Relaxed structures from a DFT study of N on O's site in amorphous In-Ga-Zn oxide (In:Ga:Zn = 1:3:2)

They can include metastable forms and reference structures, such as a clean host or a free molecule. Learned potentials proposed many of the starting structures, and made any amorphous part.

A periodic cell (Ga36In12NO95Zn24, charge -1), relaxed in HSE06:
168
Lattice="12.777 0 0 0 12.777 0 0 0 12.777" pbc="T T T"
O 7.294 0.8 0.008
O 10.322 9.046 0.063
O 10.252 1.115 0.313
Ga 6.639 2.514 0.315
O 2.783 7.211 0.281
O 0.507 9.472 0.274
O 8.764 11.289 0.352
O 0.46 12.599 0.422
Ga 2.384 5.186 0.823
O 5.196 8.365 0.751
O 3.581 0.882 1.133
O 1.512 3.23 1.133
O 3.148 10.11 1.113
O 9.831 6.235 1.207
Zn 1.306 10.964 1.187
Ga 7.409 12.222 1.243
Zn 8.239 5.064 1.279
In 11.798 5.65 1.286
O 5.8 11.368 1.364
Zn 1.657 0.984 1.501
Ga 6.844 7.869 1.602
Ga 3.519 8.4 1.596
O 6.649 6.041 1.715
Zn 11.403 0.504 1.816
O 3.82 4.714 1.84
Zn 4.127 2.74 1.925
O 1.013 5.875 1.921
In 9.836 9.905 1.908
O 6.104 2.554 2.068
O 11.306 11.385 2.268
In 4.029 11.893 2.341
O 11.538 4.007 2.612
O 8.11 8.948 2.556
Ga 0.482 3.349 2.664
O 8.604 3.787 2.688
O 0.274 1.507 2.807
O 1.911 12.018 2.841
O 8.048 12.013 2.938
In 5.042 5.903 3.117
O 3.34 7.459 3.129
O 10.277 1.265 3.255
Ga 10.125 3.034 3.323
O 11.249 8.974 3.288
Ga 7.044 3.238 3.486
O 6.054 7.857 3.536
O 3.364 2.379 3.722
O 3.814 10.316 3.755
Ga 11.836 10.646 3.867
O 5.222 12.772 3.872
In 1.546 6.415 3.968
O 1.116 4.18 4.161
O 12.208 6.5 4.247
Ga 6.699 11.798 4.154
Zn 9.371 0.004 4.302
O 6.008 4.505 4.29
Zn 0.998 0.756 4.386
Zn 4.532 8.717 4.385
Ga 7.592 8.691 4.397
Ga 2.356 11.054 4.538
Ga 2.846 3.792 4.705
O 0.645 10.368 4.713
Ga 10.868 7.897 4.759
O 7.76 2.322 4.913
O 3.491 5.486 4.902
Zn 4.208 1.179 4.988
O 10.367 3.581 5.118
O 9.292 9.031 5.073
O 6.638 10.209 5.127
O 10.707 11.531 5.09
Ga 11.486 5.098 5.219
O 2.507 0.044 5.384
O 10.059 6.318 5.388
O 7.741 12.527 5.558
O 1.686 7.369 5.824
O 12.626 1.316 5.892
O 7.353 7.478 5.965
Ga 8.852 3.257 6.122
Zn 6.084 4.533 6.186
O 4.577 8.182 6.241
Zn 0.784 9.033 6.198
O 5.37 2.261 6.273
Ga 10.123 10.243 6.309
O 2.762 10.489 6.345
O 2.443 3.186 6.399
O 11.478 8.835 6.367
Ga 6.957 1.246 6.481
O 12.469 4.413 6.644
Ga 8.743 6.446 6.635
Ga 0.65 2.813 6.654
O 7.99 4.765 6.683
Ga 7.063 11.101 6.848
In 3.317 6.501 6.87
Ga 6.187 8.147 7.152
Ga 2.412 12.148 7.222
Ga 11.927 0.272 7.286
O 8.366 2.022 7.395
Zn 3.962 2.682 7.516
Ga 3.841 9.577 7.526
O 8.69 10.53 7.478
O 5.093 5.425 7.585
O 6.297 12.612 7.627
O 5.826 9.909 7.797
O 11.106 11.401 7.818
O 0.704 12.168 7.869
O 3.314 0.816 7.985
O 9.543 7.122 8.095
O 0.861 9.276 8.141
Zn 11.229 8.026 8.24
O 10.897 1.404 8.323
Zn 0.336 5.186 8.254
O 0.717 2.277 8.409
O 3.252 8.098 8.416
O 2.13 5.826 8.585
O 3.451 11.055 8.715
Ga 12.657 10.687 8.784
Zn 4.779 12.523 8.786
O 6.464 7.621 8.878
Ga 1.499 7.711 9.028
O 12.518 6.858 9.13
Zn 8.996 1.616 9.16
Ga 5.858 5.9 9.239
Zn 2.285 1.716 9.385
Ga 11.895 2.465 9.4
O 3.862 3.233 9.398
In 9.597 10.876 9.399
O 11.339 9.501 9.619
Zn 8.497 7.283 9.7
O 12.448 4.173 9.814
O 7.521 5.439 9.848
Zn 6.264 9.47 9.814
O 6.985 2.595 10.033
Zn 3.067 4.977 10.114
O 8.359 9.306 10.097
O 8.677 12.764 10.295
Ga 5.233 2.559 10.418
O 9.717 3.098 10.351
O 5.023 0.67 10.482
In 2.664 10.294 10.488
O 0.673 11.264 10.498
O 4.688 5.888 10.633
Ga 8.08 3.939 10.683
O 1.625 8.463 10.731
In 11.634 5.754 10.825
O 4.48 9.135 10.877
Zn 6.823 0.028 10.973
O 12.172 1.633 11.044
O 9.792 6.577 11.043
O 10.804 11.569 11.125
N 2.052 1.436 11.265
O 6.522 10.892 11.252
Ga 0.59 0.174 11.399
Zn 4.426 7.395 11.742
In 11.833 9.879 11.653
O 2.045 4.871 11.783
O 3.446 11.699 11.821
In 0.847 3.172 11.863
Ga 3.686 0.784 11.998
Zn 8.088 9.815 11.955
Ga 9.604 12.61 12.001
Zn 10.56 2.69 12.087
O 4.953 2.557 12.248
O 12.421 6.882 12.383
Ga 1.166 7.865 12.421
O 7.849 3.8 12.54
O 11.762 4.186 12.457
In 4.942 10.365 12.534
Ga 9.494 7.411 12.629
O 7.764 8.052 12.721
